Relaxed surfaces of Rh4AuSb12 (Im-3)

Miller indices refer to the conventional cell with roughly a = 9.3 Å. A slab's termination, or an adsorbate's site, needn't be the most stable one. Unless it was free, the lattice is the bulk crystal's, which may come from another functional.

A (100) slab (3 Au, 12 Rh and 36 Sb atoms), relaxed in r2SCAN with the first 17 atoms held:
51
Lattice="9.322 0 0 0 9.322 0 0 0 26.8926" pbc="T T F"
Sb 1.515 4.661 11.831
Sb 7.807 4.661 11.831
Sb 0 1.43 11.915
Sb 0 7.892 11.915
Rh 2.331 2.331 12.731
Rh 6.992 2.331 12.731
Rh 2.331 6.992 12.731
Rh 6.992 6.992 12.731
Sb 4.661 3.231 13.547
Sb 4.661 6.091 13.547
Sb 3.146 0 13.631
Sb 6.176 0 13.631
Au 0 0 15.062
Sb 1.43 3.146 15.062
Sb 7.892 3.146 15.062
Sb 1.43 6.176 15.062
Sb 7.892 6.176 15.062
Sb 3.185 0 7.239
Sb 6.138 0 7.239
Sb 4.661 3.253 7.735
Sb 4.661 6.069 7.735
Rh 2.362 2.257 8.202
Rh 6.96 2.257 8.202
Rh 2.362 7.065 8.202
Rh 6.96 7.065 8.202
Sb 0 1.428 8.928
Sb 1.449 4.661 8.897
Sb 7.873 4.661 8.897
Sb 0 7.894 8.928
Au 4.661 4.661 10.168
Sb 3.215 1.467 10.446
Sb 6.107 1.467 10.446
Sb 3.215 7.855 10.446
Sb 6.107 7.855 10.446
Sb 4.661 3.234 16.511
Sb 4.661 6.088 16.511
Sb 3.223 0 16.593
Sb 6.099 0 16.593
Rh 2.374 2.347 17.36
Rh 6.948 2.347 17.36
Rh 2.374 6.975 17.36
Rh 6.948 6.975 17.36
Sb 0 1.424 17.595
Sb 0 7.898 17.595
Sb 2.228 4.661 18.723
Sb 7.094 4.661 18.723
Sb 3.24 1.527 19.734
Sb 6.082 1.527 19.734
Sb 3.24 7.795 19.734
Sb 6.082 7.795 19.734
Au 4.661 4.661 19.84

A (100) slab (6 Au, 24 Rh and 72 Sb atoms), relaxed in r2SCAN with the first 42 atoms held:
102
Lattice="9.322 0 0 0 18.644 0 0 0 28.323" pbc="T T F"
Sb 1.515 4.661 11.831
Sb 7.807 4.661 11.831
Sb 1.515 13.983 11.831
Sb 7.807 13.983 11.831
Sb 0 1.43 11.915
Sb 0 7.892 11.915
Sb 0 10.752 11.915
Sb 0 17.214 11.915
Rh 2.331 2.331 12.731
Rh 6.992 2.331 12.731
Rh 2.331 6.992 12.731
Rh 6.992 6.992 12.731
Rh 2.331 11.653 12.731
Rh 6.992 11.653 12.731
Rh 2.331 16.314 12.731
Rh 6.992 16.314 12.731
Sb 4.661 3.231 13.547
Sb 4.661 6.091 13.547
Sb 4.661 12.553 13.547
Sb 4.661 15.413 13.547
Sb 3.146 0 13.631
Sb 6.176 0 13.631
Sb 3.146 9.322 13.631
Sb 6.176 9.322 13.631
Au 0 0 15.062
Sb 1.43 3.146 15.062
Sb 7.892 3.146 15.062
Sb 1.43 6.176 15.062
Sb 7.892 6.176 15.062
Au 0 9.322 15.062
Sb 1.43 12.468 15.062
Sb 7.892 12.468 15.062
Sb 1.43 15.498 15.062
Sb 7.892 15.498 15.062
Sb 3.146 0 16.492
Sb 6.176 0 16.492
Sb 3.146 9.322 16.492
Sb 6.176 9.322 16.492
Sb 4.661 3.231 16.576
Sb 4.661 6.091 16.576
Sb 4.661 12.553 16.576
Sb 4.661 15.413 16.576
Sb 4.661 6.269 7.315
Sb 4.661 12.374 7.313
Sb 3.192 18.642 7.269
Sb 6.13 18.642 7.269
Sb 4.661 3.399 7.768
Sb 4.661 15.24 7.771
Rh 2.377 2.274 8.213
Rh 6.945 2.274 8.213
Rh 2.311 6.966 8.189
Rh 7.011 6.966 8.189
Rh 2.312 11.676 8.187
Rh 7.01 11.676 8.187
Rh 2.377 16.366 8.211
Rh 6.945 16.366 8.211
Sb 0 1.425 8.915
Sb 1.476 4.655 8.883
Sb 7.846 4.655 8.883
Sb 0 7.872 8.936
Sb 0 10.768 8.931
Sb 1.478 13.986 8.886
Sb 7.844 13.986 8.886
Sb 0 17.216 8.913
Au 4.661 5.189 9.907
Au 4.661 13.461 9.916
Sb 3.221 1.462 10.442
Sb 6.101 1.462 10.442
Sb 3.226 7.737 10.394
Sb 6.096 7.737 10.394
Sb 3.226 10.913 10.393
Sb 6.096 10.913 10.393
Sb 3.22 17.176 10.441
Sb 6.102 17.176 10.441
Rh 2.337 2.378 17.384
Rh 6.985 2.378 17.384
Rh 2.339 6.957 17.388
Rh 6.983 6.957 17.388
Rh 2.337 11.672 17.389
Rh 6.985 11.672 17.389
Rh 2.332 16.264 17.353
Rh 6.99 16.264 17.353
Sb 0 1.386 17.62
Sb 0 7.934 17.638
Sb 0 10.704 17.611
Sb 0 17.249 17.624
Sb 1.466 4.668 18.315
Sb 7.856 4.668 18.315
Sb 1.559 13.985 18.421
Sb 7.763 13.985 18.421
Sb 3.274 11.177 19.829
Sb 6.048 11.177 19.829
Sb 3.194 2.155 19.908
Sb 6.128 2.155 19.908
Sb 3.191 7.204 19.911
Sb 6.131 7.204 19.911
Sb 3.142 15.916 19.914
Sb 6.18 15.916 19.914
Au 4.661 13.575 20.02
Au 4.661 4.645 20.235
Sb 2.054 4.697 21.09
Sb 7.268 4.697 21.09

A (301) slab (4 Au, 16 Rh and 48 Sb atoms), relaxed in r2SCAN with the first 29 atoms held:
68
Lattice="9.322 0 0 4.661 14.7394 0 0 0 26.621" pbc="T T F"
Sb 4.661 2.352 11.023
Sb 4.661 12.154 11.097
Sb 7.892 8.881 11.602
Sb 10.752 8.881 11.602
Sb 3.146 5.443 11.964
Sb 6.176 5.443 11.964
Rh 2.331 2.948 12.081
Rh 6.992 2.948 12.081
Sb 1.515 0.452 12.198
Sb 7.807 0.452 12.198
Sb 7.892 11.754 12.56
Sb 10.752 11.754 12.56
Sb 9.322 3.544 13.14
Sb 4.661 8.482 13.066
Au 4.661 0 13.555
Rh 2.331 7.37 13.555
Rh 6.992 7.37 13.555
Sb 9.322 6.258 14.045
Sb 4.661 11.196 13.97
Sb 3.231 2.985 14.55
Sb 6.091 2.985 14.55
Sb 6.176 14.287 14.912
Sb 12.468 14.287 14.912
Rh 6.992 11.792 15.029
Rh 11.653 11.792 15.029
Sb 7.807 9.296 15.146
Sb 10.837 9.296 15.146
Sb 3.231 5.859 15.508
Sb 6.091 5.859 15.508
Sb 9.322 5.194 7.439
Rh 2.388 4.322 7.84
Rh 6.934 4.322 7.84
Sb 4.661 3.211 8.209
Sb 9.322 7.872 8.503
Sb 1.443 0.036 8.623
Sb 7.879 0.036 8.623
Sb 7.864 11.259 9.097
Sb 10.78 11.259 9.097
Sb 3.212 6.335 9.187
Sb 6.11 6.335 9.187
Rh 7.028 8.818 9.23
Rh 11.616 8.818 9.23
Sb 1.45 2.814 9.634
Sb 7.872 2.814 9.634
Sb 4.661 9.424 10.209
Au 9.322 5.749 10.267
Rh 6.969 13.249 10.596
Rh 11.675 13.249 10.596
Sb 9.322 14.308 10.834
Sb 9.322 12.688 15.622
Sb 9.322 2.672 15.962
Sb 4.661 0.555 16.539
Rh 2.273 1.505 16.465
Rh 7.049 1.505 16.465
Sb 9.322 5.427 16.895
Sb 6.112 11.769 17.509
Sb 12.532 11.769 17.509
Rh 2.392 5.896 17.867
Rh 6.93 5.896 17.867
Sb 7.3 8.516 17.91
Sb 11.344 8.516 17.91
Au 4.661 9.383 17.921
Sb 2.444 3.324 18.398
Sb 6.878 3.324 18.398
Sb 1.445 0.197 18.625
Sb 7.877 0.197 18.625
Sb 4.661 6.753 18.79
Au 9.322 2.647 19.337

A (110) slab (4 Au, 16 Rh and 48 Sb atoms), relaxed in r2SCAN with the first 28 atoms held:
68
Lattice="9.322 0 0 0 13.1833 0 0 0 27.5233" pbc="T T F"
Au 4.661 0 11.537
Rh 2.331 3.296 11.537
Rh 6.992 3.296 11.537
Au 0 6.592 11.537
Rh 2.331 9.887 11.537
Rh 6.992 9.887 11.537
Sb 1.515 1.011 12.548
Sb 7.807 1.011 12.548
Sb 3.146 7.603 12.548
Sb 6.176 7.603 12.548
Sb 4.661 3.236 12.75
Sb 0 9.828 12.75
Sb 1.43 4.367 13.762
Sb 7.892 4.367 13.762
Sb 3.231 10.958 13.762
Sb 6.091 10.958 13.762
Rh 2.331 0 14.833
Rh 6.992 0 14.833
Sb 4.661 1.213 14.773
Rh 2.331 6.592 14.833
Rh 6.992 6.592 14.833
Sb 0 7.805 14.773
Sb 4.661 5.378 14.892
Sb 0 11.97 14.892
Sb 1.43 2.225 15.904
Sb 7.892 2.225 15.904
Sb 3.231 8.817 15.904
Sb 6.091 8.817 15.904
Sb 1.436 10.947 7.179
Sb 7.886 10.947 7.179
Sb 4.661 7.873 8.135
Sb 0 1.214 8.171
Rh 2.375 6.744 8.419
Rh 6.947 6.744 8.419
Rh 2.255 13.132 8.362
Rh 7.067 13.132 8.362
Sb 4.661 12.214 8.58
Sb 0 5.818 8.892
Sb 1.444 8.92 9.292
Sb 7.878 8.92 9.292
Sb 3.265 1.926 9.608
Sb 6.057 1.926 9.608
Sb 0 3.327 10.284
Sb 4.661 9.942 10.293
Sb 3.207 5.576 10.51
Sb 6.115 5.576 10.51
Sb 1.445 12.128 10.53
Sb 7.877 12.128 10.53
Sb 4.661 3.286 16.972
Sb 0 9.98 16.989
Sb 1.489 5.631 17.206
Sb 7.833 5.631 17.206
Sb 3.129 12.275 17.193
Sb 6.193 12.275 17.193
Rh 2.399 9.893 18.016
Rh 6.923 9.893 18.016
Rh 2.319 3.255 18.112
Rh 7.003 3.255 18.112
Au 0 12.627 18.245
Sb 0 2.099 18.758
Sb 3.189 1.051 19.313
Sb 6.133 1.051 19.313
Sb 1.992 7.582 19.286
Sb 7.33 7.582 19.286
Sb 4.661 9.609 19.262
Au 4.661 6.888 19.431
Sb 3.214 4.634 20.152
Sb 6.108 4.634 20.152

A (310) slab (4 Au, 16 Rh and 48 Sb atoms), relaxed in r2SCAN with the first 23 atoms held:
68
Lattice="9.322 0 0 -4.661 14.7394 0 0 0 26.3653" pbc="T T F"
Rh 2.331 0 11.23
Rh 6.992 0 11.23
Sb 4.661 5.481 12.108
Sb 0 0.489 12.342
Sb -1.515 10.434 12.251
Sb 1.515 10.434 12.251
Sb 3.231 1.953 12.741
Sb 6.091 1.953 12.741
Rh 2.331 4.422 12.704
Rh 6.992 4.422 12.704
Sb -1.43 6.891 12.667
Sb 1.43 6.891 12.667
Au 4.661 11.792 12.704
Sb 4.661 8.354 13.066
Sb -1.515 13.149 13.156
Sb 1.515 13.149 13.156
Sb 0 3.363 13.3
Rh -2.331 8.844 14.178
Rh 2.331 8.844 14.178
Sb 4.661 14.324 15.056
Sb 3.146 4.539 15.199
Sb 6.176 4.539 15.199
Sb 0 9.333 15.29
Sb 0 5.521 7.599
Rh 2.285 5.86 8.519
Rh 7.037 5.86 8.519
Sb 1.461 1.365 9.122
Sb 7.861 1.365 9.122
Sb 4.661 6.695 9.218
Sb 0 11.438 9.181
Au 4.661 3.957 9.332
Sb -1.426 7.836 9.858
Sb 1.426 7.836 9.858
Rh -2.267 10.317 9.854
Rh 2.267 10.317 9.854
Sb 2.076 3.938 10.119
Sb 7.246 3.938 10.119
Sb 0 14.167 10.126
Sb -3.269 12.603 10.22
Sb 3.269 12.603 10.22
Sb 4.661 9.314 10.314
Sb 3.22 0.995 15.599
Sb 6.102 0.995 15.599
Rh -2.326 13.265 15.633
Rh 2.326 13.265 15.633
Sb -3.234 10.813 15.666
Sb 3.234 10.813 15.666
Sb 0 2.362 16.053
Au 0 5.963 16.129
Sb 3.209 7.302 16.083
Sb 6.113 7.302 16.083
Sb 0 12.247 16.138
Rh 2.338 2.93 17.128
Rh 6.984 2.93 17.128
Sb 0 8.132 17.921
Sb 4.661 3.487 18.236
Sb -2.671 13.253 18.28
Sb 2.671 13.253 18.28
Sb -1.435 4.988 18.37
Sb 1.435 4.988 18.37
Sb 3.225 9.876 18.446
Sb 6.097 9.876 18.446
Rh 2.409 7.364 18.488
Rh 6.913 7.364 18.488
Au 0 13.048 18.705
Sb 1.437 1.273 19.05
Sb 7.885 1.273 19.05
Sb 4.661 6.222 19.134
